Relaxed structures: amorphous SiO2/HfO2 with an oxide layer of 75% Dy and 25% Mo

Each slab has the added oxide between SiO2 below and HfO2 above. Learned potentials melted, quenched and relaxed it. DFT then relaxed only its middle, for up to 12 steps.

A slab (Dy6Hf24Mo2O111Si24), relaxed in r2SCAN:
167
Lattice="10.5 0 0 0 10.5 0 0 0 29" pbc="T T F"
O 7.251 0.693 5.036
O 4.544 0.043 5.119
O 0.292 7.362 5.066
O 1.915 9.595 5.191
O 9.718 9.804 5.152
O 3.735 7.748 5.261
O 5.562 2.706 5.509
O 0.119 4.393 5.484
Si 0.486 8.895 5.636
Si 3.477 9.357 5.641
Si 5.759 1.071 5.673
Si 8.717 0.44 5.768
O 9.642 1.796 5.766
O 4.323 5.068 5.766
Si 0.344 5.976 5.963
Si 3.5 6.407 6.223
Si 5.507 4.121 6.381
O 1.92 6.02 6.441
Si 10.071 3.192 6.478
O 6.832 5.11 6.513
O 9.479 6.137 6.893
O 8.721 3.647 7.243
O 8.28 10.356 7.239
O 5.866 0.78 7.269
O 0.529 8.757 7.27
O 3.595 9.379 7.27
Si 8.234 5.179 7.38
O 4.152 6.838 7.65
O 0.654 3.058 7.695
O 6.113 8.684 7.655
O 5.189 3.599 7.889
Si 6.819 10.139 7.922
Si 4.563 8.34 8.074
O 0.574 0.648 8.266
Si 0.458 9.596 8.642
Si 1.021 2.079 8.88
O 8.142 5.76 8.856
O 9.55 8.909 9.272
O 2.558 1.914 9.362
Si 5.558 3.914 9.447
O 7.017 10.476 9.493
O 7.134 3.668 9.603
O 4.434 8.629 9.63
O 1.516 9.245 9.86
O 0.198 2.726 10.119
Si 7.455 5.311 10.249
O 5.748 5.454 10.23
O 4.505 3.218 10.465
Si 8.978 8.139 10.628
Si 3.286 2.168 10.796
O 7.89 6.925 10.857
Si 7.448 0.105 11.029
Si 1.295 8.277 11.142
O 2.439 7.117 11.151
O 10.361 7.593 11.288
O 7.865 1.668 11.398
Si 0.712 3.397 11.511
O 8.495 9.447 11.489
O 3.972 0.954 11.557
O 1.068 4.97 11.581
Dy 4.113 9.229 11.571
O 2.127 2.677 11.819
O 7.731 4.508 11.784
O 6.198 10.205 11.982
Si 8.331 3.023 12.227
Si 2.17 5.934 12.302
O 9.915 3.186 12.443
O 1.702 9.08 12.529
Dy 5.578 5.76 12.597
O 3.531 5.248 12.693
O 5.154 7.758 12.708
Dy 5.541 1.38 13.254
O 1.508 6.713 13.59
O 7.647 2.69 13.696
O 3.908 2.847 13.942
O 9.711 0.899 13.956
O 7.207 6.613 14.01
Si 1.156 8.268 13.954
Dy 6.485 8.814 14.066
O 4.631 10.169 14.078
O 10.173 8.667 14.351
O 7.148 0.387 14.578
Si 8.38 1.447 14.626
O 5.314 5.031 15.094
O 2.027 8.902 15.192
Mo 4.342 3.589 15.45
O 8.059 4.56 15.629
Dy 0.141 10.452 15.638
Mo 7.389 6.096 15.74
Dy 3.574 10.209 15.908
O 5.853 7.828 16.009
O 1.974 1.163 16.052
O 8.863 1.745 16.139
O 5.453 2.329 16.056
O 8.752 7.114 16.248
O 3.121 3.669 16.749
O 6.726 5.867 17.616
O 3.623 8.852 17.703
Hf 1.869 2.128 17.846
O 0.226 3.351 17.804
O 0.352 8.755 17.76
O 0.18 0.836 17.859
O 3.881 1.058 17.891
O 3.695 6.303 17.913
O 7.24 0.722 17.994
O 7.298 3.304 17.976
O 0.395 6.212 17.994
Hf 5.456 7.559 17.963
Hf 9.009 2.204 18.138
Hf 5.731 2.033 18.185
Hf 9.226 7.543 18.217
O 7.373 8.379 18.159
Hf 2.021 7.516 18.277
O 2.193 3.732 19.299
O 5.275 3.686 19.304
Hf 0.321 4.73 19.348
Hf 7.21 4.816 19.359
Hf 0.303 10.117 19.449
Hf 3.757 10.162 19.428
Hf 3.763 4.996 19.455
O 5.413 8.986 19.511
Hf 7.307 9.917 19.486
O 9.041 3.746 19.625
O 1.992 1.02 19.746
O 8.866 6.225 19.729
O 2.045 8.941 19.71
O 9.17 8.948 19.731
O 5.507 0.974 19.925
O 9.044 0.984 19.868
O 5.549 6.232 19.864
O 2.037 6.262 19.918
O 0.265 5.098 21.534
O 3.764 5.096 21.532
O 7.261 5.098 21.535
O 0.266 10.348 21.531
O 3.763 10.345 21.533
O 7.261 10.348 21.53
O 0.265 2.375 21.727
O 3.763 2.372 21.727
O 7.263 2.374 21.726
O 0.263 7.623 21.725
O 3.763 7.62 21.727
O 7.263 7.622 21.726
Hf 2.013 1.257 22.018
Hf 5.513 1.257 22.017
Hf 9.013 1.26 22.014
Hf 2.012 6.507 22.015
Hf 5.512 6.507 22.018
Hf 9.012 6.508 22.018
Hf 0.265 3.843 23.118
Hf 3.764 3.842 23.116
Hf 7.263 3.843 23.117
Hf 0.264 9.093 23.114
Hf 3.764 9.091 23.116
Hf 7.263 9.093 23.113
O 2.013 2.693 23.544
O 5.514 2.693 23.543
O 9.013 2.695 23.542
O 2.014 5.134 23.488
O 5.511 5.134 23.49
O 9.013 5.136 23.49
O 2.012 7.943 23.54
O 5.513 7.943 23.543
O 9.013 7.946 23.541
O 2.013 10.384 23.49
O 5.514 10.384 23.489
O 9.012 10.386 23.483

A slab (Dy6Hf24Mo2O111Si24), relaxed in r2SCAN:
167
Lattice="10.5 0 0 0 10.5 0 0 0 29" pbc="T T F"
O 6.674 5.241 5.055
O 9.338 4.465 5.195
O 5.724 2.921 5.299
O 8.583 6.984 5.284
O 5.652 0.36 5.428
O 3.814 4.537 5.51
O 0.122 8.522 5.527
O 7.84 9.416 5.523
O 0.932 2.723 5.571
Si 8.158 5.497 5.684
O 5.369 8.294 5.675
O 1.144 0.239 5.769
Si 5.435 4.437 5.754
O 3.397 1.702 5.862
O 3.029 6.829 5.891
Si 9.041 8.372 5.941
Si 5.002 1.686 6.045
Si 0.051 3.935 6.149
Si 6.322 9.556 6.089
Si 1.845 1.586 6.272
O 1.177 5.092 6.371
O 2.973 9.179 6.416
Si 1.333 9.261 6.373
Si 2.759 5.348 6.473
Si 4.019 7.942 6.507
O 5.596 4.886 7.316
O 8.157 5.403 7.312
O 9.838 3.473 7.544
O 5.412 1.902 7.59
O 8.956 8.503 7.562
O 6.14 9.698 7.707
O 1.737 1.59 7.891
O 4.577 7.365 7.943
O 0.969 8.95 7.93
O 3.217 5.222 8.055
Si 8.679 4.283 8.362
Si 4.744 5.787 8.369
O 9.903 0.354 8.624
Si 9.995 9.21 8.575
O 7.448 3.324 8.82
Si 6.176 2.294 8.98
Si 0.826 1.106 9.142
Si 6.007 9.923 9.261
O 6.665 0.869 9.614
O 4.402 9.834 9.56
O 9.218 4.919 9.782
O 5.361 5.824 9.794
O 1.846 0.105 9.974
O 4.992 2.751 10.028
O 9.873 8.524 9.995
O 6.824 8.764 10.02
O 0.53 2.282 10.183
Si 3.243 10.161 10.607
Si 9.707 5.061 11.345
O 6.568 4.398 11.437
Si 5.6 5.699 11.37
Si 4.299 2.396 11.464
O 2.807 2.995 11.472
O 3.932 0.763 11.638
Si 1.173 2.851 11.602
O 0.651 4.398 11.594
Si 9.765 8.222 11.558
Si 6.869 8.505 11.617
O 2.94 8.92 11.641
O 9.902 6.628 11.745
O 6.444 6.979 11.907
O 4.266 5.503 12.177
O 8.368 8.694 12.187
O 0.334 9.185 12.319
O 5.978 9.622 12.311
O 8.734 4.368 12.492
O 5.366 2.583 12.704
O 0.662 1.981 12.835
Si 1.831 8.956 12.883
Mo 7.101 3.554 13.04
O 7.902 2.114 13.602
Hf 4.505 9.953 13.553
O 1.697 7.564 13.675
O 2.459 10.088 13.852
Dy 3.375 6.153 13.952
O 4.511 8.081 14.068
O 2.649 3.984 14.177
O 6.582 4.471 14.456
Dy 10.276 1.411 14.73
O 10.453 3.694 15.27
O 5.401 10.233 15.266
Mo 1.686 3.79 15.614
Dy 0.693 7.861 15.713
O 8.575 0.458 15.827
O 1.805 5.874 15.828
O 4.711 6.034 15.79
O 1.822 1.989 15.93
Dy 5.735 8.072 15.891
O 0.481 10.068 15.892
Dy 6.572 1.277 16.332
O 7.372 6.667 16.473
Hf 6.38 4.994 16.553
O 7.467 3.279 16.75
O 2.485 8.199 16.774
Dy 2.384 10.459 17.043
O 4.579 1.741 17.201
O 2.662 4.131 17.207
O 9.603 8.168 17.265
Hf 3.22 6.339 17.388
Hf 9.411 10.238 17.551
O 4.802 7.857 17.836
O 9.959 1.845 17.871
O 4.928 4.748 18.034
O 10.018 4.987 18.048
O 7.349 0.292 18.119
Hf 8.78 3.394 18.355
Hf 8.783 6.779 18.435
Hf 3.553 2.795 18.5
O 0.72 10.207 18.479
O 7.459 5.168 18.578
O 2.623 1.079 18.933
O 2.194 6.152 19.045
O 7.489 8.044 19.203
O 1.731 3.255 19.526
Hf 0.673 1.431 19.59
O 7.196 2.777 19.599
Hf 5.647 8.252 19.615
Hf 0.765 5.01 19.714
Hf 5.922 4.638 19.791
O 9.181 0.149 20.008
Hf 7.215 0.826 20.046
O 9.802 6.498 20.147
O 5.437 10.167 20.109
O 4.599 3.183 20.183
O 9.819 3.18 20.169
O 4.976 6.453 20.216
O 0.66 1.364 21.83
O 5.908 1.355 21.826
O 0.654 4.873 21.827
O 5.902 4.859 21.821
O 0.662 8.378 21.838
O 5.91 8.354 21.829
O 3.379 1.362 22.023
O 8.629 1.363 22.026
O 3.373 4.862 22.014
O 8.626 4.868 22.021
O 3.38 8.365 22.026
O 8.632 8.367 22.033
Hf 4.49 3.113 22.303
Hf 9.739 3.117 22.307
Hf 4.493 6.611 22.304
Hf 9.744 6.617 22.317
Hf 4.495 10.112 22.309
Hf 9.748 10.117 22.321
Hf 1.906 1.366 23.415
Hf 7.155 1.36 23.414
Hf 1.905 4.865 23.41
Hf 7.151 4.861 23.409
Hf 1.911 8.367 23.421
Hf 7.157 8.36 23.417
O 0.605 3.124 23.781
O 3.049 3.116 23.833
O 5.854 3.112 23.78
O 8.296 3.113 23.832
O 0.613 6.621 23.791
O 3.055 6.611 23.832
O 5.858 6.604 23.783
O 8.301 6.61 23.842
O 0.611 10.125 23.802
O 3.055 10.117 23.838
O 5.859 10.108 23.787
O 8.301 10.113 23.844

A slab (Dy6Hf24Mo2O111Si24), relaxed in r2SCAN:
167
Lattice="10.5 0 0 0 10.5 0 0 0 29" pbc="T T F"
O 9.456 5.36 5.038
O 4.896 7.964 5.034
O 6.75 5.894 5.06
O 4.37 0.25 5.334
O 0.571 7.324 5.334
O 1.628 4.806 5.42
O 2.514 9.02 5.436
O 4.18 5.397 5.492
Si 5.356 6.507 5.653
O 6.089 2.103 5.801
O 3.513 2.834 5.779
Si 0.357 5.767 5.773
Si 4.083 9.208 5.758
O 0.042 10.028 5.788
Si 8.049 5.33 5.865
Si 1.043 8.726 5.995
Si 3.06 4.377 6.093
Si 4.574 1.642 6.152
O 7.927 3.803 6.373
O 8.487 1.21 6.57
Si 7.349 2.369 6.782
Si 9.803 0.37 6.992
O 8.207 6.273 7.185
O 5.62 6.753 7.236
O 4.476 9.098 7.339
O 0.142 5.611 7.394
O 1.114 8.47 7.587
O 0.369 1.413 7.697
O 2.906 4.525 7.716
O 4.504 1.344 7.757
O 9.441 9.755 8.121
Si 4.758 7.742 8.173
O 6.78 2.412 8.318
Si 9.351 6.058 8.299
O 3.315 7.041 8.339
Si 0.017 8.71 8.745
Si 2.783 5.609 8.927
Si 5.438 1.831 8.978
O 9.604 7.442 9.09
Si 0.573 1.654 9.306
O 9.304 4.954 9.491
O 1.986 0.85 9.591
O 1.335 5.722 9.634
O 5.519 7.901 9.568
O 0.744 3.19 9.71
O 5.623 0.502 9.854
O 5.024 2.982 10.005
O 0.876 9.114 10.103
O 9.796 1.063 10.168
Si 0.253 4.649 10.237
O 3.698 5.126 10.16
Si 2.151 10.041 10.534
O 3.505 9.155 10.6
Si 4.187 3.878 11.045
Si 4.891 8.362 10.983
Si 5.959 0.438 11.434
Si 9.004 0.758 11.567
O 7.413 1.128 11.603
O 3.028 2.877 11.617
O 6.045 9.316 11.653
O 0.168 4.802 11.827
O 2.119 0.249 12.049
O 4.699 7.145 11.98
O 9.133 9.727 12.094
O 4.716 1.014 12.307
O 5.021 4.531 12.271
Si 3.163 1.536 12.547
O 9.838 1.653 12.653
Si 5.031 5.965 13.087
O 0.363 7.546 13.218
Dy 7.915 8.216 13.343
Hf 0.202 5.663 13.647
Dy 0.377 9.691 13.584
O 6.558 6.215 13.661
O 2.706 1.873 14.013
Si 9.469 2.146 14.182
O 3.951 6.027 14.236
O 6.249 9.121 14.217
O 7.853 2.199 14.3
O 8.871 6.179 14.421
O 10.055 3.605 14.546
O 9.209 9.007 14.896
O 10.091 0.95 15.108
O 2.089 9.763 15.052
O 5.182 1.087 15.328
O 1.254 5.389 15.298
Mo 7.469 5.848 15.566
Hf 6.823 2.144 15.947
O 6.537 4.33 15.911
Hf 5.643 9.718 15.861
Dy 3.187 2.171 16.065
O 6.752 7.297 16.121
Dy 3.14 6.078 16.175
O 4.039 8.373 16.348
O 7.334 0.17 16.388
O 3.912 4.107 16.598
Hf 9.284 10.081 16.582
Dy 0.045 4.106 16.71
Mo 2.477 9.338 16.71
O 8.643 5.551 17.028
O 1.582 7.753 17.03
O 8.517 2.508 17.115
O 3.528 0.301 17.285
O 0.797 10.305 17.315
O 1.485 2.664 17.496
O 5.441 2.181 17.702
O 8.943 8.374 17.693
O 4.981 6.236 17.895
Hf 5.122 4.204 18.23
O 1.465 5.515 18.201
O 5.59 9.457 18.49
O 8.745 0.233 18.606
O 2.64 9.106 18.84
O 9.768 4.012 19.042
Hf 4.999 0.786 19.086
Hf 8.542 2.251 19.066
O 7.093 4.112 19.067
Hf 8.485 5.524 19.114
Hf 1.431 7.341 19.068
Hf 1.395 0.246 19.234
Hf 5.057 7.646 19.194
Dy 1.672 3.697 19.452
O 3.787 3.883 19.489
Hf 8.786 8.961 19.508
O 7 7.137 19.749
O 0.218 9.156 19.723
O 3.144 1.278 19.795
O 10.489 1.663 19.836
O 10.03 6.785 19.806
O 6.76 1.463 19.851
O 3.278 6.923 19.869
O 1.551 0.108 21.441
O 5.061 0.108 21.443
O 8.552 0.107 21.446
O 1.551 5.358 21.442
O 5.058 5.359 21.444
O 8.552 5.356 21.445
O 1.55 2.632 21.634
O 5.053 2.633 21.636
O 8.55 2.631 21.642
O 1.553 7.883 21.634
O 5.055 7.883 21.637
O 8.553 7.882 21.639
Hf 3.303 1.519 21.925
Hf 6.801 1.516 21.931
Hf 10.3 1.517 21.928
Hf 3.303 6.769 21.925
Hf 6.804 6.766 21.929
Hf 10.302 6.768 21.927
Hf 1.552 4.103 23.023
Hf 5.053 4.103 23.026
Hf 8.551 4.102 23.029
Hf 1.554 9.353 23.024
Hf 5.056 9.353 23.026
Hf 8.554 9.352 23.028
O 3.304 0.145 23.394
O 6.803 0.143 23.404
O 10.303 0.145 23.401
O 3.3 2.955 23.449
O 3.301 5.395 23.395
O 6.802 5.393 23.402
O 10.301 5.395 23.4
O 6.799 2.952 23.456
O 10.303 2.954 23.453
O 3.303 8.205 23.451
O 6.804 8.202 23.455
O 10.306 8.204 23.451

A slab (Dy6Hf24Mo2O111Si24), relaxed in r2SCAN:
167
Lattice="10.5 0 0 0 10.5 0 0 0 30" pbc="T T F"
O 3.771 7.743 5.446
O 9.585 5.311 5.549
O 9.933 0.17 5.724
O 9.465 2.635 5.672
O 1.26 6.575 5.723
O 5.697 9.625 5.726
O 1.648 9.165 5.823
O 7.476 1.032 6.086
Si 2.315 7.725 6.142
O 9.752 8.157 6.102
O 6.062 6.858 6.217
Si 5.131 8.196 6.232
Si 10.224 6.617 6.287
Si 9.016 1.282 6.44
O 4.958 1.707 6.423
Si 0.182 9.459 6.439
Si 6.038 0.501 6.549
Si 9.757 3.975 6.477
O 5.662 4.224 6.791
O 0.708 3.971 7.194
Si 4.71 3.021 7.361
O 3.136 3.356 7.389
Si 5.891 5.716 7.391
O 8.655 4.036 7.666
O 2.402 7.455 7.752
O 4.741 8.423 7.803
O 9.818 6.382 7.859
O 0.458 9.829 8.015
O 6.136 0.165 8.109
O 9.345 1.273 8.06
Si 1.774 3.389 8.259
O 4.539 5.926 8.282
O 7.151 5.95 8.38
Si 8.667 5.42 8.5
Si 3.788 7.325 8.559
O 1.317 1.88 8.69
Si 0.189 0.711 8.849
O 5.104 2.772 8.905
O 1.865 4.329 9.544
Si 5.669 0.032 9.616
O 4.039 0.008 9.942
O 9.049 5.579 10.094
O 3.643 7.457 10.146
O 6.324 9.172 10.196
Si 5.876 2.764 10.34
O 0.034 0.213 10.383
O 6.363 1.221 10.474
O 10.338 7.994 10.53
O 6.966 3.868 10.641
Si 1.717 4.462 11.126
Si 9.947 6.528 11.094
Si 0.324 9.366 11.262
O 4.695 2.928 11.446
Si 3.349 10.157 11.38
O 0.795 5.719 11.46
O 1.963 9.25 11.47
O 3.122 4.947 11.789
Si 6.156 8.891 11.765
O 1.351 3.082 11.857
O 6.134 7.308 12.036
O 2.914 0.982 12.146
Dy 7.244 5.345 12.195
Dy 3.961 6.999 12.234
O 4.558 9.304 12.154
O 9.094 6.582 12.441
Si 4.215 3.941 12.568
O 9.96 9.459 12.641
O 7.273 9.702 12.573
Si 2.146 2.136 12.965
O 5.195 5.082 13.069
Si 8.565 9.46 13.516
O 3.329 3.094 13.625
O 1.145 1.658 14.063
O 6.223 1.928 14.118
O 7.933 4.859 14.213
O 1.037 7.289 14.439
O 3.736 7.579 14.463
O 8.223 8.196 14.48
O 4.313 0.071 14.646
O 8.71 0.088 14.658
Dy 9.475 6.473 14.77
Mo 5.253 1.281 15.369
Dy 10.078 1.468 15.458
Mo 2.36 7.679 15.55
Hf 7.485 4.159 15.988
O 8.574 2.594 16.291
O 5.529 3.225 16.334
O 3.422 1.942 16.389
O 2.239 9.259 16.371
O 6.276 0.451 16.636
O 9.196 5.17 16.597
Dy 8.334 9.25 16.573
O 9.716 7.644 16.669
O 2.467 6.391 16.758
O 6.479 5.567 17.044
O 10.04 0.11 17.158
Si 4.215 3.081 17.258
Dy 2.575 0.353 17.917
O 3.569 4.29 18.087
Hf 9.613 6.279 18.198
O 7.82 7.582 18.503
O 4.524 9.938 18.477
O 0.879 1.877 18.641
O 4.565 2.117 18.577
O 7.837 10.136 18.631
O 0.895 7.391 18.686
Hf 9.474 1.031 18.847
O 7.708 2.146 18.769
Hf 6.293 6.183 18.844
O 4.359 7.054 18.824
Hf 6.097 0.686 18.932
O 0.617 4.874 18.886
Hf 2.46 6.044 18.908
O 8.225 5.128 19.314
O 2.401 9.75 19.808
O 5.841 4.565 19.99
Hf 1.006 3.296 20.107
Hf 4.305 8.682 20.083
O 9.815 10.019 20.142
Hf 4.21 3.373 20.222
Hf 7.635 3.48 20.216
Hf 7.882 8.731 20.204
Hf 0.819 8.604 20.262
O 2.654 4.663 20.417
O 9.589 2.491 20.549
O 6.079 9.87 20.45
O 6.212 7.402 20.644
O 2.624 2.115 20.662
O 6.004 2.09 20.676
O 2.571 7.352 20.667
O 9.531 7.447 20.657
O 0.832 3.315 22.307
O 4.337 3.314 22.301
O 7.836 3.315 22.304
O 0.837 8.566 22.317
O 4.338 8.567 22.317
O 7.84 8.569 22.319
O 0.836 0.788 22.505
O 4.336 0.787 22.504
O 7.836 0.788 22.512
O 0.838 6.04 22.505
O 4.338 6.04 22.5
O 7.837 6.043 22.506
Hf 2.586 1.904 22.787
Hf 6.086 1.903 22.789
Hf 9.585 1.906 22.793
Hf 2.588 7.157 22.798
Hf 6.087 7.158 22.797
Hf 9.588 7.158 22.799
Hf 0.836 4.569 23.891
Hf 4.336 4.567 23.886
Hf 7.835 4.567 23.889
Hf 0.836 9.822 23.9
Hf 4.336 9.821 23.901
Hf 7.836 9.82 23.904
O 2.586 0.471 24.322
O 6.083 0.469 24.325
O 9.587 0.47 24.326
O 2.587 3.275 24.257
O 6.085 3.273 24.258
O 9.583 3.275 24.264
O 2.588 5.716 24.319
O 6.084 5.714 24.319
O 9.586 5.715 24.319
O 2.586 8.528 24.271
O 6.088 8.525 24.273
O 9.589 8.527 24.274

A slab (Dy6Hf24Mo2O111Si24), relaxed in r2SCAN:
167
Lattice="10.5 0 0 0 10.5 0 0 0 30" pbc="T T F"
O 0.125 0.099 5.392
O 0.422 7.996 5.45
O 2.744 9.601 5.599
O 8.546 9.056 5.696
O 8.246 1.367 5.817
Si 1.164 9.407 5.858
O 7.656 3.997 6.001
O 8.871 6.288 5.959
Si 9.131 0.048 6.099
Si 9.46 7.758 6.18
O 4.395 0.877 6.549
O 6.388 6.367 6.536
O 4.925 8.612 6.614
Si 7.702 5.45 6.735
Si 7.792 2.586 6.806
Si 3.871 9.848 6.784
O 3.899 6.18 7.256
Si 5.206 7.167 7.297
O 3.931 3.467 7.36
O 6.352 2.299 7.46
O 1.158 9.436 7.47
Si 4.771 2.083 7.592
O 9.299 10.493 7.728
O 9.624 7.905 7.815
O 8.867 2.793 8.017
Si 3.706 4.853 8.192
O 7.91 5.144 8.341
Si 10.282 9.322 8.276
O 3.472 9.816 8.372
O 2.251 5.004 8.891
O 5.641 7.363 8.862
O 4.45 1.598 9.105
Si 8.786 3.986 9.128
O 4.971 4.837 9.215
O 1.801 1.117 9.41
O 10.257 4.601 9.428
Si 3.332 0.475 9.511
O 0.017 9.29 9.869
Si 5.369 6.21 10.023
Si 1.217 4.768 10.064
Si 1.006 1.833 10.608
O 9.89 1.881 10.577
O 8.162 3.767 10.617
O 1.6 3.35 10.808
O 4.009 6.433 10.869
O 6.595 6.073 11.002
O 3.473 0.082 11.088
O 1.443 5.913 11.156
Si 9.808 8.704 11.214
O 8.328 9.439 11.247
O 9.549 7.144 11.319
Si 9.041 2.804 11.645
Si 2.829 6.308 11.95
O 1.33 1.221 12.071
Dy 8.197 5.867 12.233
O 6.123 10.444 12.251
O 7.89 2 12.412
Si 2.839 0.62 12.511
O 0.1 9.267 12.506
Si 7.323 9.318 12.475
O 9.94 3.728 12.583
O 2.835 7.652 12.77
Si 6.913 1.041 13.198
O 3.43 1.914 13.221
O 2.875 5.153 13.177
O 7.234 7.881 13.173
Dy 1.693 3.28 13.407
O 2.428 10 13.603
O 7.841 10.294 13.84
Si 0.923 9.421 13.883
O 7.586 4.534 14.193
O 6.058 1.895 14.273
O 0.957 7.961 14.635
Dy 2.921 6.857 14.751
O 0.189 10.453 14.899
O 9.004 6.756 15.297
O 1.073 2.908 15.449
Dy 7.54 8.579 15.36
O 5.431 9.952 15.413
Mo 8.011 5.197 15.729
Mo 5.403 1.118 15.855
O 6.592 6.57 15.864
O 9.675 4.521 16.284
O 1.656 5.952 16.336
O 4.256 7.428 16.306
Hf 0.219 7.309 16.455
O 3.901 1.629 16.556
Si 0.088 3.194 16.674
O 9.18 8.904 16.741
O 1.372 8.964 16.95
Hf 10.379 10.466 16.863
O 6.743 1.36 16.986
O 9.579 1.912 16.974
O 7.193 4.459 17.112
Si 5.608 7.186 17.064
O 6.473 8.557 17.388
O 0.931 3.429 18.074
O 5.697 6.297 18.416
Dy 2.147 5.373 18.491
O 0.54 7.125 18.48
O 1.007 0.273 18.576
O 8.993 0.049 18.7
Dy 2.593 1.844 18.707
Hf 7.868 1.889 18.738
O 3.636 3.749 18.71
O 3.281 7.227 18.841
O 3.623 10.321 18.751
O 8.889 3.681 18.886
O 8.381 7.005 18.932
Hf 2.148 8.865 18.859
Hf 7.59 9.001 19.082
Hf 7.402 5.151 19.239
O 6.439 3.183 19.385
O 6.588 0.382 19.478
O 6 8.558 20.215
Hf 10.304 0.205 20.339
Hf 4.754 3.719 20.338
O 0.755 5.303 20.258
Hf 4.678 6.978 20.296
Hf 10.022 7.036 20.256
Hf 4.841 10.356 20.328
Hf 10.264 3.588 20.352
O 0.785 8.857 20.369
O 0.949 1.939 20.463
O 3.923 1.784 20.64
O 8.829 1.778 20.686
O 6.03 5.381 20.668
O 3.484 5.335 20.797
O 8.776 5.312 20.827
O 3.527 8.79 20.83
O 8.789 8.854 20.764
O 4.705 0.063 22.432
O 9.957 0.064 22.444
O 4.705 3.57 22.437
O 9.956 3.567 22.445
O 4.704 7.062 22.434
O 9.957 7.061 22.444
O 2.178 0.063 22.63
O 7.429 0.064 22.634
O 2.175 3.567 22.625
O 7.43 3.565 22.634
O 2.175 7.06 22.631
O 7.429 7.064 22.637
Hf 3.294 1.815 22.912
Hf 8.547 1.814 22.925
Hf 3.295 5.314 22.917
Hf 8.547 5.316 22.928
Hf 3.293 8.812 22.914
Hf 8.545 8.814 22.926
Hf 0.712 0.062 24.025
Hf 5.955 0.063 24.019
Hf 0.713 3.563 24.026
Hf 5.959 3.564 24.022
Hf 0.71 7.061 24.029
Hf 5.954 7.064 24.023
O 1.859 1.816 24.441
O 4.662 1.815 24.386
O 7.103 1.814 24.446
O 9.917 1.814 24.399
O 1.859 5.309 24.448
O 4.661 5.323 24.395
O 9.914 5.32 24.405
O 1.86 8.811 24.447
O 4.662 8.815 24.387
O 9.918 8.815 24.398
O 7.103 5.312 24.45
O 7.104 8.814 24.45
